Relaxed structures from a DFT study of one Ru atom on free-standing pristine monolayer 1H-MoS2, at 2% biaxial tension

They can include metastable forms and reference structures, such as a clean host or a free molecule. Learned potentials proposed many of the starting structures, and made any amorphous part.

A slab (Mo27RuS54), relaxed in r2SCAN+rVV10:
82
Lattice="14.5613 8.407 0 -14.5613 8.407 0 0 0 17" pbc="T T F"
S 1.621 0.936 6.377
S -3.237 3.73 6.372
S -0.001 3.731 6.373
S 3.237 3.735 6.365
S 6.477 3.74 6.365
S -8.092 6.538 6.359
S -4.854 6.539 6.359
S -1.619 6.532 6.364
S 1.616 6.539 6.359
S 4.853 6.539 6.359
S 8.094 6.541 6.373
S 11.351 6.553 6.431
S -9.709 9.344 6.365
S -6.473 9.342 6.359
S -3.235 9.34 6.365
S -0.003 9.34 6.365
S 3.234 9.342 6.359
S 6.47 9.344 6.365
S 9.703 9.343 6.377
S 12.943 9.311 6.429
S -4.849 12.147 6.374
S -1.619 12.139 6.378
S 1.611 12.147 6.374
S 4.846 12.147 6.365
S 8.086 12.142 6.364
S 3.228 14.948 6.374
S -0.028 14.961 6.432
Mo 0.027 1.873 7.923
Mo 3.242 1.872 7.91
Mo -8.093 4.673 7.898
Mo -4.859 4.676 7.899
Mo -1.619 4.67 7.908
Mo 1.621 4.676 7.9
Mo 4.855 4.673 7.898
Mo 8.089 4.671 7.909
Mo -12.927 7.495 7.925
Mo -9.702 7.474 7.9
Mo -6.473 7.473 7.895
Mo -3.238 7.47 7.898
Mo 0 7.47 7.899
Mo 3.235 7.473 7.895
Mo 6.464 7.474 7.9
Mo 9.689 7.494 7.924
Mo -8.088 10.276 7.899
Mo -4.858 10.269 7.9
Mo -1.619 10.267 7.911
Mo 1.619 10.269 7.901
Mo 4.85 10.276 7.899
Mo 8.082 10.279 7.91
Mo 11.297 10.28 7.923
Mo -3.226 13.051 7.925
Mo -0.012 13.051 7.925
Mo 3.234 13.078 7.909
Mo 12.941 7.474 7.979
S -6.479 3.745 9.438
S 3.241 3.745 9.438
S 6.469 3.736 9.437
S -3.249 3.754 9.444
S 0.011 3.755 9.444
S -11.305 6.54 9.446
S -8.086 6.539 9.435
S -4.858 6.542 9.434
S -1.619 6.54 9.437
S 1.62 6.543 9.435
S 4.848 6.54 9.434
S 8.067 6.54 9.445
S -9.698 9.342 9.439
S -6.475 9.336 9.435
S -3.242 9.331 9.439
S 0.003 9.331 9.439
S 3.237 9.337 9.435
S 6.46 9.342 9.438
S -4.865 12.123 9.446
S 1.626 12.124 9.446
S 4.854 12.142 9.438
S 1.635 0.945 9.463
S -1.619 1.043 9.542
S 11.231 6.485 9.544
S 9.688 9.352 9.462
S -1.619 12.121 9.464
S 0.095 14.891 9.549
Ru 12.943 7.474 10.641

A slab (Mo27RuS54), relaxed in r2SCAN+rVV10:
82
Lattice="14.5613 8.407 0 -14.5613 8.407 0 0 0 17" pbc="T T F"
S 1.623 0.938 6.431
S -3.257 3.728 6.365
S -0.024 3.727 6.378
S 3.215 3.694 6.431
S 6.455 3.727 6.377
S -8.116 6.532 6.374
S -4.881 6.531 6.364
S -1.641 6.526 6.365
S 1.598 6.52 6.373
S 4.832 6.521 6.373
S 8.071 6.526 6.364
S 11.311 6.531 6.364
S -9.754 9.345 6.431
S -6.498 9.332 6.373
S -3.257 9.329 6.358
S -0.02 9.329 6.358
S 3.215 9.322 6.364
S 6.45 9.329 6.358
S 9.687 9.329 6.358
S 12.929 9.332 6.374
S -4.875 12.135 6.364
S -1.639 12.133 6.358
S 1.599 12.131 6.365
S 4.83 12.131 6.365
S 8.069 12.133 6.358
S -0.015 14.938 6.374
S 3.215 14.931 6.378
Mo -0.038 1.879 7.925
Mo -4.878 4.66 7.898
Mo -1.646 4.663 7.91
Mo 1.57 4.663 7.925
Mo 4.861 4.663 7.924
Mo 8.076 4.663 7.91
Mo -9.739 7.436 7.925
Mo -6.493 7.462 7.909
Mo -3.259 7.463 7.898
Mo -0.025 7.466 7.9
Mo 3.215 7.46 7.909
Mo 6.455 7.467 7.899
Mo 9.689 7.464 7.898
Mo 12.923 7.462 7.909
Mo -8.093 10.286 7.924
Mo -4.868 10.265 7.899
Mo -1.639 10.264 7.894
Mo 1.596 10.261 7.898
Mo 4.834 10.261 7.898
Mo 8.069 10.264 7.894
Mo 11.298 10.265 7.9
Mo -3.254 13.067 7.898
Mo -0.023 13.06 7.9
Mo 3.215 13.058 7.91
Mo 6.453 13.06 7.9
Mo 1.607 15.842 7.925
Mo 3.215 1.857 7.977
S -3.268 3.726 9.439
S -8.101 6.508 9.445
S -4.873 6.526 9.437
S -1.645 6.536 9.439
S 1.585 6.545 9.445
S 4.846 6.545 9.445
S 8.075 6.536 9.438
S 11.303 6.526 9.437
S -6.471 9.332 9.445
S -3.252 9.331 9.434
S -0.024 9.333 9.434
S 3.215 9.331 9.437
S 6.454 9.333 9.434
S 9.682 9.331 9.434
S 12.9 9.331 9.446
S -4.864 12.133 9.438
S -1.64 12.127 9.434
S 1.593 12.122 9.438
S 4.837 12.122 9.438
S 8.07 12.127 9.434
S -0.031 14.914 9.445
S 1.504 0.869 9.546
S -0.04 3.736 9.464
S 6.47 3.736 9.463
S 3.216 3.833 9.546
S -9.635 9.276 9.546
S 3.215 14.912 9.463
Ru 3.216 1.857 10.642

A slab (Mo27RuS54, net moment 2 μB), relaxed in r2SCAN+rVV10:
82
Lattice="14.5613 8.407 0 -14.5613 8.407 0 0 0 17" pbc="T T F"
S 11.098 6.408 6.675
S -6.475 3.738 6.846
S 8.027 6.521 6.841
S -4.863 6.566 6.837
S 0 9.338 6.846
S 3.254 9.321 6.837
S 6.473 9.326 6.842
S -3.249 9.351 6.842
S -4.901 12.099 6.841
S 3.206 3.685 6.942
S 6.429 3.713 6.879
S -3.234 3.774 6.891
S -8.097 6.544 6.873
S 1.619 6.531 6.873
S 4.834 6.502 6.861
S -1.617 6.554 6.858
S -9.767 9.342 6.942
S -6.514 9.344 6.861
S 9.717 9.374 6.868
S -1.585 12.136 6.868
S 1.651 12.127 6.891
S 4.867 12.137 6.858
S -1.608 1.048 6.998
S 0.005 3.744 6.956
S -11.317 6.54 6.956
S 0.103 14.899 6.998
S 1.541 0.89 7.135
Mo 12.753 7.364 8.149
Mo -4.877 4.716 8.384
Mo -1.621 4.739 8.439
Mo 4.839 4.66 8.432
Mo 8.061 4.654 8.387
Mo -6.471 7.482 8.392
Mo -3.245 7.496 8.381
Mo -0.003 7.491 8.395
Mo 3.243 7.47 8.392
Mo 6.446 7.459 8.386
Mo 9.654 7.464 8.354
Mo 1.645 10.233 8.384
Mo -8.107 10.268 8.432
Mo -4.879 10.261 8.386
Mo -1.626 10.27 8.385
Mo 4.869 10.257 8.381
Mo 8.08 10.272 8.385
Mo -3.271 13.037 8.354
Mo 3.293 13.042 8.439
Mo 6.485 13.067 8.395
Mo 3.222 1.861 8.535
Mo -3.283 1.957 8.473
Mo 1.624 4.71 8.457
Mo -9.671 7.459 8.457
Mo 0.053 12.994 8.473
Mo -0.043 2.046 8.665
Mo 1.749 15.755 8.665
S 11.294 6.521 9.834
S 4.848 6.543 9.943
S 8.064 6.531 9.912
S -4.858 6.572 9.924
S -1.634 6.61 9.945
Ru 13.847 7.995 9.888
S -6.472 9.335 9.943
S -3.249 9.349 9.921
S -0.002 9.346 9.924
S 3.262 9.322 9.924
S 6.471 9.327 9.921
S 9.668 9.325 9.928
S -4.874 12.126 9.912
S -1.652 12.119 9.928
S 4.907 12.094 9.945
S 8.092 12.14 9.924
S 6.471 3.737 9.956
S 3.243 3.769 10.012
S -3.306 3.867 9.957
S -8.033 6.516 9.951
S 1.626 6.6 9.951
S -9.676 9.331 10.012
S 1.696 12.019 9.957
S 1.623 0.938 10.141
S 0.016 3.957 10.062
S -11.127 6.444 10.062
S -1.725 1.547 10.325
S 0.476 14.548 10.325

A slab (Mo27RuS54, net moment 2 μB), relaxed in r2SCAN+rVV10:
82
Lattice="14.5613 8.407 0 -14.5613 8.407 0 0 0 17" pbc="T T F"
S -1.551 1.123 6.933
S 0.043 3.834 6.941
S -3.193 3.897 6.902
S -11.101 6.444 6.915
S 7.801 6.376 6.881
S 10.978 6.424 6.91
S 0.293 14.919 6.929
S 3.215 3.721 6.959
S -7.983 6.484 6.955
S 4.752 6.509 6.955
S -4.809 6.567 6.958
S -1.587 6.616 6.955
S 1.602 6.586 6.955
S 9.806 9.234 7.028
S -12.858 9.314 6.997
S -9.68 9.284 6.96
S -6.466 9.308 6.955
S 3.256 9.35 6.959
S 6.497 9.303 6.966
S -3.214 9.379 6.964
S 0.014 9.402 6.962
S -8.182 12.049 6.952
S -4.934 12.086 6.973
S 1.687 12.143 6.972
S 4.945 12.09 6.957
S 8.161 12.088 6.966
S -1.619 12.218 6.978
Mo 0.064 2.025 8.5
Mo -3.178 2.169 8.5
Mo -8.003 4.62 8.5
Mo 4.798 4.635 8.5
Mo -4.809 4.705 8.5
Mo 1.628 4.723 8.5
Mo -1.579 4.764 8.5
Mo 9.273 7.189 8.5
Mo -12.62 7.333 8.5
Mo -9.585 7.406 8.5
Mo 6.352 7.412 8.5
Mo -6.418 7.458 8.5
Mo -3.202 7.515 8.5
Mo 0.01 7.537 8.5
Mo 3.199 7.489 8.5
Mo 11.62 8.048 8.5
Mo -8.098 10.21 8.5
Mo -4.873 10.245 8.5
Mo 4.896 10.243 8.5
Mo 8.131 10.221 8.5
Mo -11.278 10.26 8.5
Mo -1.602 10.335 8.5
Mo 1.656 10.29 8.5
Mo -6.622 12.983 8.5
Mo -3.323 13.031 8.5
Mo 3.363 13.036 8.5
Mo 0.077 13.099 8.5
Ru -0.665 16.258 8.5
S 3.215 3.722 10.042
S -7.983 6.484 10.045
S 4.752 6.509 10.045
S -4.808 6.567 10.042
S -1.587 6.616 10.045
S 1.602 6.586 10.045
S 9.806 9.234 9.972
S -12.858 9.314 10.003
S -9.68 9.284 10.04
S -6.465 9.308 10.045
S 3.256 9.35 10.041
S 6.497 9.303 10.034
S -3.214 9.379 10.035
S 0.014 9.402 10.038
S -8.182 12.049 10.048
S -4.934 12.086 10.027
S 1.687 12.143 10.029
S 4.945 12.09 10.044
S 8.161 12.088 10.034
S -1.619 12.218 10.022
S -1.55 1.123 10.066
S 0.043 3.834 10.059
S -3.193 3.897 10.098
S -11.1 6.444 10.085
S 7.801 6.376 10.119
S 10.978 6.424 10.089
S 0.292 14.919 10.071

A slab (Mo27RuS54), relaxed in r2SCAN+rVV10:
82
Lattice="14.5613 8.407 0 -14.5613 8.407 0 0 0 17" pbc="T T F"
S -6.482 3.742 6.49
S -3.233 3.747 6.507
S 3.231 3.747 6.507
S 6.479 3.741 6.49
S -8.105 6.544 6.502
S -4.859 6.542 6.486
S -1.617 6.523 6.502
S 1.614 6.523 6.502
S 4.857 6.542 6.486
S 8.102 6.544 6.502
S -9.701 9.333 6.507
S -6.468 9.343 6.486
S -3.238 9.335 6.486
S -0.001 9.331 6.49
S 3.235 9.335 6.486
S 6.465 9.343 6.486
S 9.699 9.333 6.507
S -1.63 12.141 6.507
S 1.628 12.141 6.507
S -4.843 12.153 6.502
S 4.84 12.153 6.502
S -1.596 0.921 6.62
S 1.594 0.921 6.62
S -0.001 3.698 6.57
S -11.36 6.558 6.57
S 11.357 6.557 6.569
S -0.001 14.972 6.62
Mo -3.282 1.894 8.048
Mo 3.279 1.894 8.048
Mo -8.094 4.673 8.033
Mo -4.866 4.682 8.029
Mo 4.864 4.682 8.029
Mo 8.092 4.672 8.033
Mo -6.473 7.476 8.026
Mo -3.24 7.471 8.026
Mo -0.001 7.469 8.034
Mo 3.238 7.471 8.026
Mo 6.47 7.476 8.026
Mo -8.075 10.279 8.029
Mo -4.852 10.273 8.026
Mo -1.623 10.259 8.029
Mo 1.621 10.259 8.029
Mo 4.85 10.273 8.026
Mo 8.073 10.279 8.029
Mo -0.001 13.026 8.048
Mo -1.627 4.679 8.063
Mo 1.625 4.679 8.063
Mo -9.697 7.475 8.063
Mo 9.695 7.475 8.062
Mo -3.241 13.066 8.062
Mo 3.238 13.066 8.063
Mo -0.001 1.875 8.165
Mo -12.939 7.47 8.165
Mo 12.935 7.469 8.164
S -6.481 3.741 9.566
S 6.479 3.741 9.566
S -3.273 3.768 9.584
S -0.001 3.784 9.628
S 3.271 3.769 9.584
S -11.285 6.515 9.628
S -8.073 6.535 9.578
S -4.861 6.547 9.564
S 4.858 6.547 9.563
S 8.071 6.535 9.577
S 11.283 6.515 9.628
S -1.625 6.556 9.577
S 1.623 6.556 9.578
S -6.463 9.342 9.564
S -3.241 9.332 9.564
S -0.001 9.331 9.566
S 3.239 9.332 9.564
S 6.461 9.342 9.564
S -9.663 9.356 9.584
S 9.66 9.356 9.584
S -4.867 12.13 9.577
S -1.629 12.096 9.584
S 1.627 12.096 9.584
S 4.864 12.13 9.577
S -1.789 1.031 9.737
S 1.788 1.033 9.739
S -0.002 14.75 9.737
Ru 0 0.001 10.514

A slab (Mo27RuS54), relaxed in r2SCAN+rVV10:
82
Lattice="14.5613 8.407 0 -14.5613 8.407 0 0 0 17" pbc="T T F"
S -0.001 4.023 6.877
S -11.077 6.394 6.871
S 11.071 6.392 6.863
S -6.421 3.707 6.964
S 6.418 3.707 6.962
S -3.214 3.76 6.97
S 3.21 3.759 6.971
S -7.991 6.492 6.954
S -4.82 6.54 6.959
S 4.817 6.541 6.958
S 7.987 6.492 6.951
S -1.628 6.647 6.956
S 1.625 6.648 6.956
S -12.936 9.343 7.01
S -9.701 9.31 6.969
S -6.489 9.309 6.957
S 6.485 9.31 6.957
S 9.697 9.312 6.966
S 12.93 9.341 7.007
S -3.256 9.369 6.957
S -0.001 9.399 6.964
S 3.254 9.37 6.958
S -4.946 12.079 6.951
S -1.649 12.149 6.965
S 4.943 12.081 6.954
S 1.648 12.15 6.967
S -0.004 14.933 7.006
Ru -0.002 0 8.5
Mo -3.271 1.888 8.5
Mo 3.269 1.888 8.503
Mo 0 2.391 8.51
Mo -8.02 4.63 8.501
Mo 8.018 4.63 8.498
Mo -4.82 4.678 8.502
Mo 4.818 4.678 8.501
Mo -1.609 4.809 8.505
Mo 1.606 4.81 8.505
Mo -12.492 7.212 8.502
Mo 12.489 7.211 8.489
Mo -9.594 7.394 8.501
Mo 9.592 7.395 8.496
Mo -6.428 7.45 8.501
Mo -3.24 7.523 8.502
Mo 3.238 7.524 8.502
Mo 6.425 7.45 8.5
Mo -0.001 7.554 8.503
Mo -8.102 10.241 8.5
Mo -4.897 10.247 8.5
Mo 4.895 10.248 8.501
Mo 8.099 10.241 8.5
Mo -1.643 10.302 8.5
Mo 1.641 10.302 8.501
Mo -3.362 13.018 8.496
Mo -0.001 13.038 8.498
Mo 3.36 13.018 8.501
S -1.625 0.944 9.992
S 1.627 0.942 9.994
S -6.422 3.706 10.038
S 6.42 3.707 10.037
S -3.216 3.758 10.035
S 3.214 3.759 10.035
S -7.991 6.492 10.048
S -4.821 6.541 10.045
S 4.819 6.541 10.044
S 7.991 6.492 10.045
S -9.699 9.311 10.034
S -6.488 9.31 10.043
S 6.487 9.31 10.043
S 9.698 9.309 10.031
S -3.257 9.371 10.044
S -0.002 9.402 10.039
S 3.254 9.371 10.045
S -4.944 12.082 10.045
S 4.943 12.081 10.048
S -1.651 12.153 10.03
S 1.647 12.152 10.033
S 0.003 14.937 9.991
S -0.001 4.029 10.137
S -11.076 6.395 10.131
S 11.077 6.396 10.123
S -1.629 6.65 10.051
S 1.627 6.65 10.05

A slab (Mo27RuS54, net moment 2 μB), relaxed in r2SCAN+rVV10:
82
Lattice="14.5613 8.407 0 -14.5613 8.407 0 0 0 17" pbc="T T F"
S -1.614 1.275 6.586
S 11.042 6.382 6.586
S -3.221 4.036 6.667
S 7.847 6.393 6.667
S 9.728 9.34 6.682
S 3.218 3.681 6.842
S -6.454 3.761 6.777
S 0.047 3.811 6.807
S -8.066 6.531 6.845
S 4.782 6.498 6.803
S -4.844 6.638 6.803
S 1.622 6.566 6.827
S -1.571 6.661 6.804
S -6.483 9.341 6.827
S 3.263 9.341 6.845
S 6.468 9.33 6.778
S -3.187 9.401 6.842
S -8.162 12.059 6.804
S -4.885 12.082 6.807
S -12.93 9.232 6.934
S -9.725 9.289 6.865
S 0.046 9.4 6.865
S 4.887 12.136 6.861
S -1.508 12.203 6.935
S 1.674 12.155 6.96
S 3.264 14.908 6.96
S 0.038 14.935 7.222
Mo 11.701 8.202 8.001
Mo -3.172 2.263 8.187
Mo 9.407 7.237 8.187
Mo 0.031 1.934 8.324
Mo -4.833 4.758 8.31
Mo -1.595 4.795 8.317
Mo 6.416 7.428 8.31
Mo 8.131 10.262 8.255
Mo -6.559 13.012 8.318
Mo -3.267 13.034 8.325
Mo 4.826 4.633 8.357
Mo -8.028 4.652 8.369
Mo 1.631 4.697 8.362
Mo -9.64 7.443 8.425
Mo -6.452 7.494 8.367
Mo -3.208 7.532 8.357
Mo 0.03 7.523 8.377
Mo 3.237 7.462 8.367
Mo -11.319 10.24 8.417
Mo -8.108 10.241 8.377
Mo 1.687 10.249 8.425
Mo 4.911 10.248 8.369
Mo -4.861 10.267 8.362
Mo -1.574 10.304 8.418
Mo 3.339 13.029 8.472
Mo 0.145 13.031 8.614
Mo 1.74 15.795 8.614
Ru -1.117 15.602 9.037
S 9.893 9.245 9.615
S -1.598 1.077 9.823
S 6.571 9.309 9.845
S 8.176 12.091 9.845
S -3.34 14.874 9.823
S 3.228 3.735 9.915
S 0 3.792 9.866
S -3.21 3.909 9.879
S 7.963 6.447 9.879
S -8.001 6.507 9.927
S 1.628 6.55 9.912
S 4.838 6.511 9.886
S -4.828 6.583 9.886
S -1.593 6.607 9.898
S -9.687 9.323 9.949
S -6.466 9.344 9.912
S 0.036 9.349 9.95
S 3.317 9.297 9.928
S -3.229 9.366 9.915
S -8.126 12.105 9.898
S -4.893 12.133 9.866
S 4.982 12.081 9.947
S 1.609 0.993 9.975
S -11.123 6.475 10.038
S 1.784 12.017 10.038
S -1.663 12.139 9.976
S 0.5 14.669 10.414

A slab (Mo27RuS54, net moment 2 μB), relaxed in r2SCAN+rVV10:
82
Lattice="14.5613 8.407 0 -14.5613 8.407 0 0 0 17" pbc="T T F"
S -1.726 1.546 6.675
S 0.476 14.547 6.675
S 1.623 0.938 6.86
S 0.015 3.957 6.938
S -11.128 6.443 6.938
S 6.47 3.736 7.045
S 3.242 3.769 6.989
S -3.306 3.867 7.044
S -8.034 6.516 7.05
S 1.625 6.599 7.05
S -9.677 9.331 6.989
S 1.695 12.018 7.044
S 4.847 6.542 7.058
S 8.063 6.53 7.089
S -4.859 6.571 7.076
S -1.635 6.609 7.056
Ru 13.848 7.996 7.111
S -6.473 9.335 7.058
S -3.25 9.348 7.079
S -0.003 9.345 7.077
S 3.261 9.321 7.076
S 6.47 9.327 7.079
S 9.667 9.324 7.073
S -4.875 12.126 7.089
S -1.653 12.118 7.073
S 4.906 12.094 7.056
S 8.091 12.139 7.077
S 11.292 6.52 7.166
Mo -0.044 2.045 8.335
Mo 1.749 15.754 8.335
Mo 3.222 1.861 8.466
Mo -3.283 1.956 8.527
Mo 1.623 4.71 8.544
Mo -9.672 7.459 8.544
Mo 0.052 12.993 8.527
Mo -4.878 4.715 8.616
Mo -1.622 4.738 8.562
Mo 4.838 4.66 8.568
Mo 8.06 4.654 8.614
Mo -6.472 7.481 8.608
Mo -3.245 7.495 8.619
Mo -0.004 7.49 8.606
Mo 3.243 7.47 8.608
Mo 6.445 7.459 8.614
Mo 9.653 7.463 8.647
Mo 1.644 10.233 8.616
Mo -8.108 10.268 8.568
Mo -4.88 10.26 8.614
Mo -1.627 10.269 8.615
Mo 4.868 10.257 8.619
Mo 8.079 10.271 8.616
Mo -3.272 13.036 8.647
Mo 3.292 13.041 8.562
Mo 6.484 13.067 8.606
Mo 12.752 7.363 8.849
S 1.54 0.89 9.866
S -1.609 1.047 10.002
S 0.004 3.744 10.045
S -11.317 6.539 10.045
S 0.102 14.898 10.002
S 3.205 3.685 10.058
S 6.429 3.712 10.121
S -3.235 3.774 10.11
S -8.098 6.544 10.127
S 1.618 6.53 10.127
S 4.833 6.501 10.14
S -1.618 6.554 10.142
S -9.768 9.342 10.058
S -6.515 9.343 10.14
S 9.716 9.374 10.132
S -1.586 12.135 10.132
S 1.65 12.126 10.109
S 4.866 12.137 10.142
S -6.476 3.738 10.154
S 8.026 6.52 10.16
S -4.864 6.566 10.163
S -0.001 9.338 10.154
S 3.253 9.32 10.163
S 6.472 9.325 10.159
S -3.25 9.35 10.159
S -4.902 12.098 10.16
S 11.098 6.408 10.325

A slab (Mo27RuS54, net moment 2 μB), relaxed in r2SCAN+rVV10:
82
Lattice="14.5613 8.407 0 -14.5613 8.407 0 0 0 17" pbc="T T F"
S 3.444 14.815 6.675
S 6.456 3.738 6.846
S -8.045 6.52 6.84
S 4.844 6.566 6.837
S -6.492 9.325 6.841
S -3.273 9.32 6.837
S -0.018 9.338 6.846
S 3.23 9.35 6.841
S 4.883 12.098 6.84
S -3.225 3.685 6.942
S 3.216 3.774 6.89
S -4.853 6.501 6.86
S -1.637 6.53 6.873
S 8.078 6.544 6.873
S 1.599 6.554 6.858
S 6.495 9.343 6.86
S 9.749 9.342 6.942
S -9.735 9.374 6.868
S -4.886 12.137 6.858
S -1.669 12.126 6.891
S 1.566 12.135 6.868
S 8.113 12.119 6.879
S 1.589 1.047 6.998
S -0.024 3.744 6.955
S 11.298 6.539 6.955
S -0.121 14.898 6.998
S 13.002 9.297 7.134
Mo 1.789 15.77 8.151
Mo -4.857 4.66 8.432
Mo 1.602 4.738 8.438
Mo 4.858 4.715 8.383
Mo 8.057 4.66 8.394
Mo -9.672 7.463 8.353
Mo -6.465 7.459 8.386
Mo -3.262 7.47 8.392
Mo -0.016 7.49 8.394
Mo 3.226 7.495 8.381
Mo 6.452 7.481 8.392
Mo -1.663 10.233 8.383
Mo -8.099 10.271 8.384
Mo -4.887 10.257 8.381
Mo 1.607 10.269 8.384
Mo 4.86 10.26 8.386
Mo 8.088 10.268 8.432
Mo -3.312 13.041 8.438
Mo 3.253 13.036 8.353
Mo 6.482 13.061 8.386
Mo 3.264 1.956 8.473
Mo -1.642 4.71 8.457
Mo 9.652 7.458 8.457
Mo 11.32 10.268 8.534
Mo -0.072 12.993 8.473
Mo 0.024 2.045 8.665
Mo -1.769 15.754 8.665
S 3.249 14.928 9.833
S 6.451 3.732 9.923
S -8.082 6.53 9.911
S -4.867 6.542 9.942
S 1.616 6.609 9.944
S 4.84 6.571 9.924
S -9.687 9.324 9.927
S -6.49 9.327 9.921
S -3.281 9.321 9.924
S -0.016 9.345 9.923
S 3.23 9.348 9.921
S 6.453 9.335 9.942
S -4.926 12.094 9.944
S 1.633 12.118 9.927
S 4.856 12.126 9.911
Ru 0.693 16.403 9.889
S -3.261 3.769 10.011
S 3.287 3.867 9.956
S 8.014 6.516 9.95
S -1.645 6.599 9.95
S 9.657 9.331 10.011
S -1.715 12.018 9.956
S 8.071 12.143 9.956
S -0.035 3.957 10.062
S 11.108 6.443 10.062
S 12.919 9.344 10.14
S 1.707 1.546 10.325
S -0.496 14.547 10.325

A slab (Mo27RuS54), relaxed in r2SCAN+rVV10:
82
Lattice="14.5613 8.407 0 -14.5613 8.407 0 0 0 17" pbc="T T F"
Ru 14.547 8.399 6.486
S 1.772 1.024 7.264
S 12.757 9.432 7.261
S -0.015 14.74 7.261
S 6.465 3.733 7.434
S -3.287 3.761 7.416
S -0.015 3.776 7.372
S 3.257 3.761 7.415
S -8.087 6.527 7.422
S -4.875 6.539 7.436
S -1.639 6.548 7.422
S 1.608 6.548 7.422
S 4.844 6.539 7.436
S 8.057 6.527 7.422
S 11.269 6.507 7.372
S -9.677 9.348 7.415
S -6.477 9.334 7.436
S -3.255 9.324 7.436
S -0.016 9.323 7.434
S 3.225 9.324 7.436
S 6.446 9.333 7.436
S 9.646 9.348 7.416
S -4.881 12.122 7.423
S -1.643 12.088 7.416
S 1.612 12.088 7.416
S 4.85 12.121 7.422
S 8.066 12.14 7.434
S 3.262 14.913 7.372
Mo -0.016 1.867 8.835
Mo 12.923 7.462 8.834
Mo 1.609 15.867 8.835
Mo -1.641 4.671 8.937
Mo 1.61 4.671 8.937
Mo -9.712 7.467 8.937
Mo 9.681 7.467 8.937
Mo -3.254 13.058 8.937
Mo 3.224 13.058 8.937
Mo 3.265 1.886 8.95
Mo -4.881 4.674 8.971
Mo 4.85 4.674 8.971
Mo 8.078 4.665 8.967
Mo -6.487 7.468 8.973
Mo -3.255 7.463 8.974
Mo -0.016 7.461 8.966
Mo 3.224 7.463 8.974
Mo 6.456 7.468 8.974
Mo -8.089 10.271 8.971
Mo -4.866 10.265 8.974
Mo -1.638 10.251 8.971
Mo 1.607 10.251 8.971
Mo 4.835 10.265 8.973
Mo 8.058 10.271 8.971
Mo 11.266 10.293 8.952
Mo -0.015 13.018 8.952
Mo 6.453 13.071 8.966
S 1.58 0.913 10.38
S -0.016 3.691 10.43
S 11.343 6.55 10.429
S 12.95 9.32 10.38
S -0.016 14.963 10.38
S 3.188 14.956 10.43
S -3.248 3.739 10.492
S 3.217 3.738 10.492
S 6.465 3.733 10.509
S -8.119 6.536 10.498
S -4.874 6.534 10.514
S -1.631 6.515 10.498
S 1.6 6.515 10.498
S 4.843 6.534 10.514
S 8.089 6.536 10.498
S -9.716 9.325 10.492
S -6.482 9.335 10.514
S -3.252 9.327 10.514
S -0.015 9.322 10.51
S 3.221 9.327 10.514
S 6.451 9.335 10.514
S 9.685 9.325 10.493
S -4.857 12.145 10.498
S -1.644 12.133 10.493
S 1.614 12.133 10.493
S 4.827 12.145 10.498
S 8.065 12.14 10.509

A slab (Mo27RuS54, net moment 2 μB), relaxed in r2SCAN+rVV10:
82
Lattice="14.5613 8.407 0 -14.5613 8.407 0 0 0 17" pbc="T T F"
S 1.711 1.549 6.675
S -0.491 14.549 6.675
S -0.031 3.959 6.938
S 11.113 6.446 6.938
S 12.924 9.347 6.86
S -3.257 3.772 6.989
S 3.291 3.869 7.043
S 8.019 6.518 7.049
S -1.641 6.602 7.049
S 9.662 9.333 6.989
S -1.71 12.021 7.043
S 8.076 12.146 7.044
S 6.455 3.735 7.076
S -8.078 6.533 7.088
S -4.863 6.545 7.057
S 1.62 6.612 7.055
S 4.844 6.574 7.076
S -9.683 9.327 7.072
S -6.486 9.329 7.079
S -3.276 9.324 7.076
S -0.012 9.348 7.076
S 6.457 9.337 7.057
S 3.234 9.35 7.079
S -4.921 12.097 7.055
S 1.638 12.12 7.073
S 4.86 12.128 7.089
Ru 0.7 16.404 7.111
S 3.253 14.93 7.167
Mo 0.029 2.048 8.335
Mo -1.764 15.757 8.335
Mo 3.268 1.959 8.526
Mo -1.638 4.712 8.543
Mo 9.657 7.461 8.543
Mo 11.325 10.27 8.466
Mo -0.067 12.995 8.527
Mo -4.853 4.662 8.568
Mo 1.606 4.74 8.561
Mo 4.863 4.718 8.616
Mo 8.062 4.662 8.605
Mo -9.668 7.465 8.647
Mo -6.46 7.461 8.614
Mo -3.258 7.472 8.608
Mo -0.012 7.492 8.605
Mo 3.23 7.497 8.619
Mo 6.456 7.484 8.608
Mo -1.659 10.235 8.616
Mo -8.094 10.274 8.615
Mo -4.883 10.26 8.619
Mo 1.612 10.271 8.615
Mo 4.864 10.262 8.614
Mo 8.092 10.27 8.568
Mo -3.307 13.044 8.561
Mo 3.257 13.038 8.647
Mo 6.486 13.063 8.613
Mo 1.794 15.772 8.85
S 13.006 9.299 9.866
S 1.594 1.049 10.002
S -0.019 3.746 10.044
S 11.302 6.542 10.044
S -0.117 14.9 10.002
S -3.221 3.687 10.058
S 3.22 3.776 10.109
S -4.849 6.504 10.139
S -1.633 6.533 10.127
S 8.082 6.546 10.127
S 1.603 6.556 10.142
S 6.5 9.346 10.139
S 9.753 9.344 10.058
S -9.731 9.376 10.132
S -4.881 12.139 10.142
S -1.665 12.129 10.109
S 1.57 12.138 10.132
S 8.117 12.122 10.121
S 6.461 3.741 10.153
S -8.041 6.523 10.159
S 4.848 6.568 10.163
S -6.488 9.328 10.158
S -3.269 9.323 10.163
S -0.014 9.34 10.154
S 3.234 9.353 10.158
S 4.887 12.101 10.159
S 3.449 14.817 10.325
